Relaxed structures from a DFT study of the reaction N-MoF5* + NH3 + NH3 → N-MoF4(NH2)* + NH3·HF (co-reactant's ligand exchange; following N-H* + MoF6 → N-MoF5* + HF; the grafted Mo is bonded to one N of the surface; one surface proton has also moved) on β-Si3N4(0001) with 6.0 NH2 and 6.0 NH per nm²

They can include metastable forms and reference structures, such as a clean host or a free molecule. Learned potentials proposed many of the starting structures, and made any amorphous part.

A slab (F5H44MoN69Si45), relaxed in r2SCAN+rVV10 with the first 60 atoms held:
164
Lattice="13.1581 0 0 -6.5791 11.3953 0 0 0 27.5" pbc="T T F"
H 10.907 0.976 6
H 6.859 1.361 6
H 1.971 1.461 6
H 4.328 4.775 6
H 0.28 5.159 6
H 8.55 5.26 6
H -2.251 8.573 6
H 6.859 8.958 6
H 1.971 9.058 6
H 4.546 1.866 6.36
H -0.657 2.727 6.36
H 9.268 3.005 6.359
H -2.033 5.664 6.36
H 5.922 6.525 6.36
H 2.69 6.803 6.359
H 4.546 9.463 6.36
H -0.657 10.323 6.36
H -3.89 10.602 6.359
N 8.772 0 7.197
Si 10.487 0.212 7.197
Si 7.731 1.378 7.197
Si 1.52 2.207 7.197
N -0.203 2.392 7.197
N 4.609 2.426 7.197
N 8.752 2.779 7.197
N 2.193 3.798 7.197
Si 3.908 4.011 7.197
Si 1.152 5.177 7.197
Si 8.099 6.006 7.197
N -1.97 6.225 7.197
N 6.376 6.19 7.197
N 2.173 6.577 7.197
N -4.386 7.597 7.197
Si -2.672 7.809 7.197
Si 7.731 8.975 7.197
Si 1.52 9.804 7.197
N -0.203 9.989 7.197
N 4.609 10.023 7.197
N -4.406 10.375 7.197
N 4.386 0 8.649
N 10.985 1.02 8.649
N 1.97 1.372 8.649
N 6.782 1.406 8.649
Si 5.059 1.591 8.649
Si -1.152 2.42 8.649
Si 9.251 3.586 8.649
N -2.193 3.798 8.649
N 4.406 4.818 8.649
N 0.203 5.205 8.649
N 8.549 5.171 8.649
Si -1.52 5.39 8.649
Si 5.427 6.218 8.649
Si 2.672 7.384 8.649
N 4.386 7.597 8.649
N -2.173 8.617 8.649
N 1.97 8.969 8.649
N 6.782 9.003 8.649
Si 5.059 9.188 8.649
Si -1.152 10.017 8.649
Si -3.908 11.183 8.649
Si 10.495 0.201 10.107
Si 7.74 1.392 10.105
Si 1.503 2.207 10.101
N -0.221 2.397 10.096
N 4.622 2.419 10.097
N 8.761 2.793 10.096
N 2.189 3.8 10.123
Si 3.91 3.998 10.1
Si 1.153 5.18 10.098
Si 8.09 6.007 10.104
N -1.963 6.214 10.091
N 6.362 6.184 10.093
N 2.188 6.58 10.101
N -4.386 7.597 10.122
Si -2.668 7.802 10.104
Si 7.74 8.988 10.109
Si 1.5 9.81 10.096
N -0.22 9.987 10.095
N 4.617 10.007 10.1
N -4.398 10.392 10.092
N 2.193 11.391 10.126
Si 2.708 7.432 11.504
Si -3.906 11.207 11.55
N 4.391 0.008 11.639
N 10.988 1 11.561
N 1.961 1.387 11.551
N 6.802 1.422 11.558
Si 5.087 1.589 11.558
Si -1.17 2.406 11.558
Si 9.238 3.604 11.565
N 10.961 3.8 11.647
N 4.381 4.82 11.557
N 0.209 5.236 11.555
N 8.525 5.179 11.56
Si -1.526 5.391 11.555
Si 5.426 6.201 11.552
N 4.401 7.598 11.636
N -2.169 8.601 11.556
N 1.938 8.958 11.556
N 6.809 9.017 11.569
Si 5.099 9.196 11.565
Si -1.17 10.006 11.558
N -0.147 2.434 12.926
N 4.592 2.461 12.944
N 8.746 2.733 12.946
N 6.418 6.219 12.94
N -2.028 6.258 12.934
N -0.159 10.016 12.932
N 4.554 10.044 12.934
N -4.401 10.348 12.926
Si 10.486 0.225 13.04
Si 7.72 1.369 13.035
Si 1.544 2.201 13.022
Si 3.915 4.015 13.026
Si 1.089 5.085 13.022
Si 8.118 6.019 13.029
N 2.191 6.55 13
Si -2.687 7.839 13.033
Si 1.53 9.837 13.004
N 8.777 0.006 13.149
N 2.203 3.806 13.147
Si 7.74 8.987 13.057
N -4.391 7.605 13.163
H 3.044 6.305 13.55
H 9.488 2.699 13.645
H -2.462 5.629 13.613
H 6.007 6.822 13.647
H 1.754 7.266 13.609
H -3.681 10.354 13.645
H -0.517 10.649 13.646
H 4.223 1.832 13.655
H -0.531 3.01 13.672
H 4.422 9.428 13.732
N 10.914 1.115 14.445
N 6.747 1.261 14.448
N 2.104 1.407 14.437
N 4.273 4.969 14.398
N 0.135 5.142 14.427
N 8.682 5.2 14.432
N -2.254 8.725 14.437
N 1.921 8.928 14.424
H -0.595 5.84 14.459
N 6.911 9.085 14.538
H 1.787 0.467 14.625
H 11.897 1.285 14.602
H 8.372 4.258 14.614
H 5.212 5.246 14.629
H 6.125 2.017 14.687
H -1.286 8.871 14.68
H 6.21 9.79 14.699
F 4.277 8 15.097
H 6.744 8.295 15.14
H 3.679 4.929 15.213
H 10.494 0.719 15.28
H 7.225 0.902 15.264
H 2.098 1.967 15.278
H 0.662 5.14 15.292
H 8.717 5.751 15.279
H -2.816 8.547 15.258
F 2.23 6.652 15.949
Mo 2.636 8.512 15.986
F 3.242 10.292 16.207
F 1.133 8.768 17.046
F 3.695 8.208 17.552

A slab (F4H46MoN70Si45), relaxed in r2SCAN+rVV10 with the first 60 atoms held:
166
Lattice="13.1581 0 0 -6.5791 11.3953 0 0 0 27.5" pbc="T T F"
H 10.907 0.976 6
H 6.859 1.361 6
H 1.971 1.461 6
H 4.328 4.775 6
H 0.28 5.159 6
H 8.55 5.26 6
H -2.251 8.573 6
H 6.859 8.958 6
H 1.971 9.058 6
H 4.546 1.866 6.36
H -0.657 2.727 6.36
H 9.269 3.005 6.359
H -2.033 5.664 6.36
H 5.922 6.525 6.36
H 2.689 6.803 6.359
H 4.546 9.463 6.36
H -0.657 10.323 6.36
H -3.89 10.602 6.359
N 8.772 0 7.197
Si 10.487 0.212 7.197
Si 7.731 1.379 7.197
Si 1.52 2.207 7.197
N -0.203 2.392 7.197
N 4.609 2.426 7.197
N 8.752 2.779 7.197
N 2.193 3.798 7.197
Si 3.908 4.011 7.197
Si 1.152 5.177 7.197
Si 8.099 6.006 7.197
N -1.97 6.225 7.197
N 6.376 6.191 7.197
N 2.173 6.577 7.197
N -4.386 7.597 7.197
Si -2.672 7.809 7.197
Si 7.731 8.975 7.197
Si 1.52 9.804 7.197
N -0.203 9.989 7.197
N 4.609 10.023 7.197
N -4.406 10.375 7.197
N 4.386 0 8.649
N 10.985 1.02 8.649
N 1.97 1.372 8.649
N 6.783 1.406 8.649
Si 5.059 1.591 8.649
Si -1.152 2.42 8.649
Si 9.251 3.586 8.649
N -2.193 3.799 8.649
N 4.406 4.818 8.649
N 0.203 5.205 8.649
N 8.549 5.171 8.649
Si -1.52 5.389 8.649
Si 5.427 6.218 8.649
Si 2.672 7.384 8.649
N 4.386 7.597 8.649
N -2.173 8.617 8.649
N 1.97 8.969 8.649
N 6.782 9.003 8.649
Si 5.059 9.188 8.649
Si -1.152 10.017 8.649
Si -3.908 11.183 8.649
Si 10.495 0.201 10.106
Si 7.741 1.391 10.103
Si 1.504 2.207 10.1
N -0.22 2.398 10.095
N 4.62 2.418 10.095
N 8.76 2.794 10.096
N 2.188 3.8 10.123
Si 3.91 3.999 10.103
Si 1.152 5.18 10.097
Si 8.089 6.008 10.104
N -1.962 6.215 10.09
N 6.361 6.184 10.095
N 2.186 6.581 10.099
N -4.385 7.597 10.12
Si -2.668 7.801 10.103
Si 7.739 8.987 10.11
Si 1.5 9.809 10.096
N -0.22 9.984 10.097
N 4.616 10.007 10.099
N -4.396 10.39 10.093
N 2.194 11.391 10.126
N 1.963 1.384 11.549
Si 2.71 7.434 11.498
N 4.394 0 11.64
N 10.984 1.007 11.555
N 6.802 1.418 11.555
Si 5.086 1.583 11.551
Si -1.17 2.41 11.555
Si 9.237 3.608 11.564
N 10.96 3.803 11.646
N 4.378 4.816 11.563
N 0.208 5.24 11.555
N 8.522 5.181 11.561
Si -1.527 5.393 11.555
Si 5.423 6.198 11.554
N 4.401 7.597 11.63
N -2.167 8.598 11.556
N 1.937 8.959 11.559
N 6.809 9.015 11.567
Si 5.099 9.196 11.564
Si -1.165 10 11.563
Si -3.905 11.203 11.551
N -0.143 2.44 12.921
N 4.594 2.45 12.934
N 8.746 2.738 12.947
N 6.409 6.215 12.944
N -2.037 6.256 12.935
N -0.153 10.011 12.945
N 4.554 10.052 12.925
N -4.403 10.35 12.931
Si 10.49 0.231 13.036
Si 7.722 1.375 13.028
Si 1.547 2.201 13.02
Si 3.921 4.003 13.04
Si 1.094 5.079 13.017
Si 8.107 6.021 13.03
N 2.197 6.545 12.992
Si -2.701 7.835 13.026
Si 1.541 9.84 13.01
N 2.205 3.804 13.142
Si 7.732 8.993 13.063
N 8.778 0.014 13.152
N 8.757 7.606 13.156
H 3.051 6.325 13.537
H 9.493 2.696 13.642
H -2.48 5.627 13.608
H 1.756 7.256 13.603
H -3.681 10.355 13.649
H -0.504 10.673 13.637
H 4.235 1.824 13.653
H -0.521 3.024 13.663
H 5.957 6.743 13.686
H 4.505 9.478 13.761
N 10.923 1.136 14.433
N 6.744 1.272 14.446
N 2.107 1.413 14.439
N 0.138 5.145 14.422
N 8.676 5.206 14.436
H -0.605 5.832 14.433
N -2.262 8.726 14.43
N 2.009 8.928 14.413
N 4.309 4.845 14.459
H 1.788 0.479 14.648
H 11.909 1.323 14.551
H 8.368 4.26 14.608
H -1.286 8.868 14.638
N 6.924 9.146 14.555
H 6.12 2.037 14.658
H 5.227 5.185 14.678
H 6.356 9.973 14.69
F 4.426 7.696 15.031
H 6.446 8.381 15.01
H 3.638 5.07 15.178
H 10.57 0.684 15.27
H 7.262 0.991 15.268
H 2.134 1.99 15.268
H 0.673 5.184 15.282
H 8.666 5.758 15.282
H -2.805 8.527 15.259
F 2.29 6.595 15.866
Mo 2.816 8.451 15.909
F 3.886 10.036 15.938
H 0.491 9.473 16.747
N 1.369 9.067 17.033
F 3.638 8.086 17.62
H 1.451 8.977 18.037

A slab (F4H46MoN70Si45), relaxed in r2SCAN+rVV10 with the first 60 atoms held:
166
Lattice="13.1581 0 0 -6.5791 11.3953 0 0 0 27.5" pbc="T T F"
H 10.907 0.976 6
H 6.859 1.361 6
H 1.971 1.461 6
H 4.328 4.775 6
H 0.28 5.159 6
H 8.55 5.26 6
H -2.251 8.573 6
H 6.859 8.958 6
H 1.971 9.058 6
H 4.546 1.866 6.36
H -0.657 2.727 6.36
H 9.269 3.005 6.359
H -2.033 5.664 6.36
H 5.922 6.525 6.36
H 2.689 6.803 6.359
H 4.546 9.463 6.36
H -0.657 10.323 6.36
H -3.89 10.602 6.359
N 8.772 0 7.197
Si 10.487 0.212 7.197
Si 7.731 1.379 7.197
Si 1.52 2.207 7.197
N -0.203 2.392 7.197
N 4.609 2.426 7.197
N 8.752 2.779 7.197
N 2.193 3.798 7.197
Si 3.908 4.011 7.197
Si 1.152 5.177 7.197
Si 8.099 6.006 7.197
N -1.97 6.225 7.197
N 6.376 6.191 7.197
N 2.173 6.577 7.197
N -4.386 7.597 7.197
Si -2.672 7.809 7.197
Si 7.731 8.975 7.197
Si 1.52 9.804 7.197
N -0.203 9.989 7.197
N 4.609 10.023 7.197
N -4.406 10.375 7.197
N 4.386 0 8.649
N 10.985 1.02 8.649
N 1.97 1.372 8.649
N 6.783 1.406 8.649
Si 5.059 1.591 8.649
Si -1.152 2.42 8.649
Si 9.251 3.586 8.649
N -2.193 3.799 8.649
N 4.406 4.818 8.649
N 0.203 5.205 8.649
N 8.549 5.171 8.649
Si -1.52 5.389 8.649
Si 5.427 6.218 8.649
Si 2.672 7.384 8.649
N 4.386 7.597 8.649
N -2.173 8.617 8.649
N 1.97 8.969 8.649
N 6.782 9.003 8.649
Si 5.059 9.188 8.649
Si -1.152 10.017 8.649
Si -3.908 11.183 8.649
Si 10.497 0.2 10.109
Si 7.74 1.392 10.106
Si 1.503 2.207 10.101
N -0.222 2.395 10.096
N 4.624 2.42 10.095
N 8.762 2.793 10.096
N 2.189 3.8 10.122
Si 3.911 3.998 10.101
Si 1.153 5.18 10.098
Si 8.09 6.008 10.103
N -1.963 6.214 10.09
N 6.363 6.184 10.091
N 2.187 6.582 10.099
N -4.387 7.598 10.122
Si -2.668 7.801 10.104
Si 7.739 8.989 10.11
Si 1.499 9.81 10.096
N -0.22 9.989 10.093
N 4.618 10.006 10.101
N -4.399 10.393 10.093
N 2.195 11.392 10.136
Si 2.709 7.434 11.5
N 4.388 0.009 11.634
N 10.993 0.994 11.568
N 1.958 1.388 11.552
N 6.804 1.422 11.56
Si 5.086 1.589 11.556
Si -1.168 2.407 11.56
Si 9.24 3.605 11.563
N 10.962 3.8 11.646
N 4.384 4.817 11.555
N 0.211 5.239 11.556
N 8.528 5.179 11.558
Si -1.523 5.392 11.554
Si 5.427 6.197 11.55
N 4.403 7.595 11.633
N -2.169 8.601 11.554
N 1.938 8.961 11.556
N 6.809 9.021 11.57
Si 5.098 9.191 11.567
Si -1.174 10.009 11.552
Si -3.91 11.208 11.551
N -0.143 2.449 12.926
N 4.585 2.459 12.936
N 8.753 2.727 12.943
N 6.426 6.221 12.932
N -2.028 6.257 12.931
N -0.161 10.03 12.92
N 4.536 10.026 12.939
N -4.404 10.349 12.929
Si 10.488 0.215 13.042
Si 7.718 1.371 13.04
Si 1.549 2.212 13.022
Si 3.919 4.018 13.033
Si 1.094 5.095 13.025
Si 8.124 6.022 13.027
N 2.204 6.549 12.99
Si -2.681 7.839 13.034
Si 1.522 9.831 13.009
N 2.206 3.814 13.144
Si 7.74 8.985 13.058
N 8.775 0.004 13.198
N -4.385 7.608 13.165
H 3.059 6.307 13.53
H 4.214 1.832 13.648
H 9.488 2.712 13.648
H -2.45 5.629 13.617
H 1.78 7.269 13.611
H -0.512 3.053 13.659
H 6.006 6.802 13.652
H 4.374 9.407 13.733
H -3.688 10.365 13.652
H -0.54 10.63 13.65
N 10.97 1.103 14.437
N 6.724 1.302 14.44
N 2.107 1.416 14.437
N 4.313 4.929 14.411
N 0.15 5.164 14.436
N 8.68 5.199 14.431
N -2.236 8.719 14.441
N 1.887 8.886 14.404
H 11.956 1.313 14.507
H -0.581 5.863 14.458
N 6.901 9.081 14.535
H 1.78 0.483 14.641
H 6.087 2.059 14.636
H 8.353 4.263 14.617
H 5.254 5.203 14.632
H -1.264 8.813 14.696
H 6.172 9.764 14.664
H 6.716 8.283 15.122
H 3.671 5.088 15.176
H 10.65 0.692 15.305
H 7.138 0.942 15.287
H 2.132 1.987 15.271
H 0.707 5.224 15.283
H 8.723 5.752 15.276
F 4.249 8.074 15.271
H -2.801 8.531 15.258
H 2.344 11.07 15.81
F 2.377 6.459 15.887
Mo 2.476 8.42 16.005
N 2.673 10.319 16.399
F 0.803 8.187 16.833
H 3.003 10.617 17.308
F 3.372 8.337 17.702

A slab (F4H46MoN70Si45), relaxed in r2SCAN+rVV10 with the first 60 atoms held:
166
Lattice="13.1581 0 0 -6.5791 11.3953 0 0 0 27.5" pbc="T T F"
H 10.907 0.976 6
H 6.859 1.361 6
H 1.971 1.461 6
H 4.328 4.775 6
H 0.28 5.159 6
H 8.55 5.26 6
H -2.251 8.573 6
H 6.859 8.958 6
H 1.971 9.058 6
H 4.546 1.866 6.36
H -0.657 2.727 6.36
H 9.269 3.005 6.359
H -2.033 5.664 6.36
H 5.922 6.525 6.36
H 2.689 6.803 6.359
H 4.546 9.463 6.36
H -0.657 10.323 6.36
H -3.89 10.602 6.359
N 8.772 0 7.197
Si 10.487 0.212 7.197
Si 7.731 1.379 7.197
Si 1.52 2.207 7.197
N -0.203 2.392 7.197
N 4.609 2.426 7.197
N 8.752 2.779 7.197
N 2.193 3.798 7.197
Si 3.908 4.011 7.197
Si 1.152 5.177 7.197
Si 8.099 6.006 7.197
N -1.97 6.225 7.197
N 6.376 6.191 7.197
N 2.173 6.577 7.197
N -4.386 7.597 7.197
Si -2.672 7.809 7.197
Si 7.731 8.975 7.197
Si 1.52 9.804 7.197
N -0.203 9.989 7.197
N 4.609 10.023 7.197
N -4.406 10.375 7.197
N 4.386 0 8.649
N 10.985 1.02 8.649
N 1.97 1.372 8.649
N 6.783 1.406 8.649
Si 5.059 1.591 8.649
Si -1.152 2.42 8.649
Si 9.251 3.586 8.649
N -2.193 3.799 8.649
N 4.406 4.818 8.649
N 0.203 5.205 8.649
N 8.549 5.171 8.649
Si -1.52 5.389 8.649
Si 5.427 6.218 8.649
Si 2.672 7.384 8.649
N 4.386 7.597 8.649
N -2.173 8.617 8.649
N 1.97 8.969 8.649
N 6.782 9.003 8.649
Si 5.059 9.188 8.649
Si -1.152 10.017 8.649
Si -3.908 11.183 8.649
Si 10.496 0.2 10.108
Si 7.738 1.393 10.106
Si 1.504 2.205 10.102
N -0.221 2.393 10.097
N 4.622 2.418 10.096
N 8.763 2.791 10.095
N 2.19 3.798 10.123
Si 3.912 3.998 10.101
Si 1.154 5.179 10.098
Si 8.09 6.008 10.102
N -1.963 6.214 10.09
N 6.363 6.186 10.09
N 2.189 6.58 10.098
N -4.387 7.599 10.124
Si -2.667 7.802 10.105
Si 7.74 8.991 10.107
Si 1.499 9.811 10.093
N -0.22 9.991 10.093
N 4.616 10.006 10.101
N -4.398 10.394 10.096
N 2.194 11.394 10.135
Si 2.709 7.432 11.5
N 1.944 8.963 11.547
N 4.386 0.009 11.643
N 10.994 0.994 11.568
N 1.955 1.385 11.556
N 6.801 1.422 11.56
Si 5.083 1.591 11.56
Si -1.166 2.406 11.561
Si 9.243 3.603 11.56
N 10.964 3.797 11.644
N 4.388 4.819 11.553
N 0.211 5.236 11.555
N 8.535 5.178 11.554
Si -1.522 5.389 11.552
Si 5.433 6.198 11.554
N 4.404 7.595 11.639
N -2.168 8.602 11.555
N 6.806 9.026 11.565
Si 5.094 9.192 11.566
Si -1.172 10.01 11.554
Si -3.912 11.205 11.559
N -0.145 2.445 12.931
N 4.582 2.468 12.939
N 8.751 2.727 12.939
N 6.434 6.221 12.931
N -2.024 6.253 12.93
N -0.158 10.023 12.921
N 4.542 10.032 12.943
N -4.406 10.34 12.942
Si 10.486 0.221 13.042
Si 7.716 1.372 13.039
Si 1.548 2.215 13.023
Si 3.915 4.028 13.031
Si 1.091 5.101 13.027
Si 8.13 6.017 13.023
N 2.201 6.549 12.988
Si -2.672 7.836 13.034
Si 7.733 8.972 13.043
Si 1.527 9.83 12.999
N 2.203 3.817 13.145
N 8.774 0.006 13.191
N -4.377 7.607 13.169
H 3.058 6.29 13.524
H 4.206 1.84 13.649
H 9.484 2.714 13.647
H -2.443 5.626 13.618
H 6.087 6.898 13.612
H 1.796 7.276 13.616
H -3.669 10.331 13.645
H -0.518 3.045 13.664
H 4.312 9.412 13.717
H -0.538 10.612 13.658
N 10.953 1.105 14.444
N 6.721 1.306 14.437
N 2.111 1.419 14.437
N 4.292 4.981 14.39
N 0.151 5.168 14.442
N 8.694 5.19 14.424
N -2.222 8.71 14.445
N 1.937 8.886 14.37
N 6.773 8.887 14.449
H 11.94 1.295 14.545
H -0.572 5.875 14.47
H 1.79 0.481 14.626
H 6.084 2.062 14.632
H 8.355 4.258 14.606
H 5.226 5.3 14.582
H -1.246 8.781 14.701
H 6.044 9.531 14.702
H 3.673 5.08 15.183
H 10.591 0.722 15.308
H 7.105 0.914 15.283
H 2.118 1.983 15.275
H 0.714 5.234 15.285
H 8.725 5.74 15.271
H 7.111 8.382 15.251
H -2.764 8.475 15.266
F 4.165 8.26 15.728
H 2.189 11.111 15.742
F 2.345 6.506 15.929
Mo 2.282 8.466 16.055
N 2.323 10.381 16.428
F 0.475 8.122 16.513
H 2.505 10.717 17.365
F 2.704 8.457 17.929

A slab (F4H46MoN70Si45), relaxed in r2SCAN+rVV10 with the first 60 atoms held:
166
Lattice="13.1581 0 0 -6.5791 11.3953 0 0 0 27.5" pbc="T T F"
H 10.907 0.976 6
H 6.859 1.361 6
H 1.971 1.461 6
H 4.328 4.775 6
H 0.28 5.159 6
H 8.55 5.26 6
H -2.251 8.573 6
H 6.859 8.958 6
H 1.971 9.058 6
H 4.546 1.866 6.36
H -0.657 2.727 6.36
H 9.268 3.005 6.359
H -2.033 5.664 6.36
H 5.922 6.525 6.36
H 2.69 6.803 6.359
H 4.546 9.463 6.36
H -0.657 10.323 6.36
H -3.89 10.602 6.359
N 8.772 0 7.197
Si 10.487 0.212 7.197
Si 7.731 1.378 7.197
Si 1.52 2.207 7.197
N -0.203 2.392 7.197
N 4.609 2.426 7.197
N 8.752 2.779 7.197
N 2.193 3.798 7.197
Si 3.908 4.011 7.197
Si 1.152 5.177 7.197
Si 8.099 6.006 7.197
N -1.97 6.225 7.197
N 6.376 6.19 7.197
N 2.173 6.577 7.197
N -4.386 7.597 7.197
Si -2.672 7.809 7.197
Si 7.731 8.975 7.197
Si 1.52 9.804 7.197
N -0.203 9.989 7.197
N 4.609 10.023 7.197
N -4.406 10.375 7.197
N 4.386 0 8.649
N 10.985 1.02 8.649
N 1.97 1.372 8.649
N 6.782 1.406 8.649
Si 5.059 1.591 8.649
Si -1.152 2.42 8.649
Si 9.251 3.586 8.649
N -2.193 3.798 8.649
N 4.406 4.818 8.649
N 0.203 5.205 8.649
N 8.549 5.171 8.649
Si -1.52 5.39 8.649
Si 5.427 6.218 8.649
Si 2.672 7.384 8.649
N 4.386 7.597 8.649
N -2.173 8.617 8.649
N 1.97 8.969 8.649
N 6.782 9.003 8.649
Si 5.059 9.188 8.649
Si -1.152 10.017 8.649
Si -3.908 11.183 8.649
Si 10.495 0.202 10.106
Si 7.741 1.392 10.103
Si 1.504 2.206 10.1
N -0.22 2.399 10.095
N 4.62 2.418 10.096
N 8.76 2.795 10.097
N 2.188 3.8 10.123
Si 3.91 3.999 10.104
Si 1.152 5.18 10.097
Si 8.089 6.008 10.104
N -1.962 6.215 10.091
N 6.361 6.183 10.095
N 2.186 6.581 10.1
N -4.385 7.597 10.12
Si -2.668 7.802 10.103
Si 7.739 8.987 10.11
Si 1.5 9.81 10.096
N -0.22 9.984 10.097
N 4.615 10.007 10.099
N -4.397 10.39 10.093
N 2.194 11.391 10.126
N 1.963 1.384 11.549
Si 2.71 7.434 11.499
N 4.394 0 11.641
N 10.984 1.008 11.556
N 6.802 1.418 11.555
Si 5.086 1.583 11.552
Si -1.17 2.41 11.555
Si 9.237 3.608 11.564
N 10.96 3.803 11.647
N 4.378 4.816 11.564
N 0.208 5.24 11.555
N 8.522 5.181 11.562
Si -1.527 5.393 11.556
Si 5.422 6.197 11.555
N 4.401 7.597 11.63
N -2.167 8.598 11.557
N 1.937 8.959 11.559
N 6.809 9.015 11.568
Si 5.099 9.196 11.564
Si -1.165 10 11.563
Si -3.905 11.203 11.552
N -0.144 2.44 12.921
N 4.593 2.449 12.934
N 8.746 2.739 12.947
N 6.408 6.215 12.944
N -2.037 6.256 12.936
N -0.152 10.011 12.946
N 4.553 10.052 12.925
N -4.402 10.35 12.932
Si 10.489 0.232 13.035
Si 7.722 1.376 13.028
Si 1.547 2.201 13.02
Si 3.921 4.003 13.04
Si 1.093 5.079 13.017
Si 8.106 6.021 13.031
N 2.196 6.545 12.993
Si -2.702 7.835 13.026
Si 1.542 9.841 13.01
N 2.205 3.804 13.143
Si 7.732 8.993 13.063
N 8.778 0.015 13.153
N 8.756 7.606 13.155
H 3.051 6.325 13.537
H 9.493 2.695 13.641
H -2.481 5.627 13.608
H 1.755 7.255 13.604
H -3.677 10.35 13.647
H -0.503 10.674 13.637
H 4.232 1.823 13.653
H -0.52 3.026 13.663
H 5.956 6.741 13.688
H 4.509 9.48 13.762
N 10.923 1.136 14.433
N 6.744 1.273 14.446
N 2.106 1.413 14.439
N 0.138 5.145 14.422
N 8.675 5.206 14.437
H -0.606 5.831 14.433
N -2.264 8.726 14.431
N 2.011 8.93 14.413
N 4.308 4.846 14.458
H 1.793 0.476 14.645
H 11.909 1.324 14.55
H 8.368 4.26 14.608
H -1.288 8.87 14.64
N 6.923 9.15 14.555
H 6.118 2.036 14.656
H 5.227 5.184 14.679
H 6.371 9.986 14.689
F 4.428 7.695 15.035
H 6.424 8.392 15.001
H 3.638 5.067 15.179
H 10.571 0.683 15.271
H 7.264 0.997 15.269
H 2.13 1.987 15.27
H 0.671 5.182 15.282
H 8.662 5.759 15.283
H -2.808 8.527 15.258
F 2.289 6.599 15.869
Mo 2.817 8.454 15.91
F 3.891 10.036 15.94
H 0.494 9.486 16.741
N 1.37 9.077 17.03
F 3.635 8.087 17.623
H 1.449 8.989 18.035

A slab (F4H46MoN70Si45), relaxed in r2SCAN+rVV10 with the first 60 atoms held:
166
Lattice="13.1581 0 0 -6.5791 11.3953 0 0 0 27.5" pbc="T T F"
H 10.907 0.976 6
H 6.859 1.361 6
H 1.971 1.461 6
H 4.328 4.775 6
H 0.28 5.159 6
H 8.55 5.26 6
H -2.251 8.573 6
H 6.859 8.958 6
H 1.971 9.058 6
H 4.546 1.866 6.36
H -0.657 2.727 6.36
H 9.268 3.005 6.359
H -2.033 5.664 6.36
H 5.922 6.525 6.36
H 2.69 6.803 6.359
H 4.546 9.463 6.36
H -0.657 10.323 6.36
H -3.89 10.602 6.359
N 8.772 0 7.197
Si 10.487 0.212 7.197
Si 7.731 1.378 7.197
Si 1.52 2.207 7.197
N -0.203 2.392 7.197
N 4.609 2.426 7.197
N 8.752 2.779 7.197
N 2.193 3.798 7.197
Si 3.908 4.011 7.197
Si 1.152 5.177 7.197
Si 8.099 6.006 7.197
N -1.97 6.225 7.197
N 6.376 6.19 7.197
N 2.173 6.577 7.197
N -4.386 7.597 7.197
Si -2.672 7.809 7.197
Si 7.731 8.975 7.197
Si 1.52 9.804 7.197
N -0.203 9.989 7.197
N 4.609 10.023 7.197
N -4.406 10.375 7.197
N 4.386 0 8.649
N 10.985 1.02 8.649
N 1.97 1.372 8.649
N 6.782 1.406 8.649
Si 5.059 1.591 8.649
Si -1.152 2.42 8.649
Si 9.251 3.586 8.649
N -2.193 3.798 8.649
N 4.406 4.818 8.649
N 0.203 5.205 8.649
N 8.549 5.171 8.649
Si -1.52 5.39 8.649
Si 5.427 6.218 8.649
Si 2.672 7.384 8.649
N 4.386 7.597 8.649
N -2.173 8.617 8.649
N 1.97 8.969 8.649
N 6.782 9.003 8.649
Si 5.059 9.188 8.649
Si -1.152 10.017 8.649
Si -3.908 11.183 8.649
N 8.774 -0.001 10.123
Si 10.495 0.201 10.106
Si 7.737 1.391 10.106
Si 1.503 2.205 10.102
N -0.221 2.395 10.098
N 4.621 2.416 10.099
N 8.759 2.793 10.095
N 2.19 3.797 10.123
Si 3.912 3.997 10.101
Si 1.154 5.177 10.099
Si 8.09 6.008 10.102
N -1.962 6.216 10.091
N 6.363 6.185 10.091
N 2.19 6.578 10.098
N -4.389 7.6 10.122
Si -2.67 7.803 10.106
Si 7.739 8.99 10.106
Si 1.503 9.813 10.089
N -0.219 9.991 10.099
N 4.618 10.007 10.1
N -4.4 10.394 10.097
Si 2.71 7.432 11.499
N 1.962 8.969 11.535
N 4.382 0.006 11.649
N 10.991 0.998 11.562
N 1.955 1.385 11.557
N 6.799 1.41 11.558
Si 5.085 1.588 11.563
Si -1.168 2.407 11.562
Si 9.239 3.604 11.56
N 10.962 3.798 11.646
N 4.385 4.819 11.553
N 0.209 5.232 11.555
N 8.54 5.183 11.553
Si -1.523 5.388 11.553
Si 5.433 6.196 11.556
N 4.405 7.596 11.645
N -2.183 8.606 11.56
N 6.804 9.024 11.563
Si 5.091 9.195 11.567
Si -1.175 10.007 11.557
Si -3.915 11.205 11.56
N -0.149 2.433 12.934
N 4.583 2.468 12.942
N 8.732 2.74 12.937
N 6.434 6.212 12.933
N -2.017 6.255 12.933
N -0.151 9.983 12.92
N 4.554 10.047 12.943
N -4.418 10.34 12.945
Si 10.478 0.229 13.037
Si 7.718 1.372 13.046
Si 1.544 2.214 13.023
Si 3.913 4.027 13.029
Si 1.086 5.098 13.028
Si 8.131 6.012 13.026
N 2.194 6.551 12.988
Si -2.678 7.829 13.038
Si 7.723 8.968 13.042
Si 1.538 9.83 12.988
N 8.77 0.004 13.145
N 2.201 3.816 13.143
N -4.383 7.608 13.169
H 3.048 6.293 13.529
H -2.424 5.626 13.627
H 6.086 6.885 13.616
H 1.786 7.277 13.613
H 4.222 1.845 13.663
H 9.451 2.74 13.658
H -0.531 3.013 13.678
H 4.297 9.43 13.71
H -3.703 10.38 13.667
H -0.668 10.108 13.782
N 10.906 1.116 14.445
N 2.106 1.42 14.443
N 4.285 4.988 14.387
N 0.154 5.158 14.448
N 8.697 5.196 14.43
N 1.986 8.911 14.361
N 6.751 8.876 14.446
N 6.885 1.447 14.541
H -0.556 5.875 14.494
N -2.198 8.672 14.47
H 1.743 0.501 14.648
H 11.885 1.266 14.633
H 8.362 4.266 14.635
H 5.224 5.285 14.591
H 6.219 2.196 14.659
H 6.055 9.554 14.704
H -1.286 8.474 14.876
H 6.519 0.604 14.957
H 3.669 5.062 15.186
H -2.881 8.598 15.214
H 10.425 0.82 15.285
H 2.113 1.999 15.272
H 0.728 5.22 15.284
H 8.755 5.756 15.269
H 7.113 8.397 15.256
F 2.328 6.535 15.928
H 1.821 11.152 15.854
F 4.027 8.429 16.081
Mo 2.122 8.487 16.074
F 0.259 8.004 16.182
N 1.934 10.377 16.496
H 1.917 10.663 17.467
F 2.131 8.413 17.992
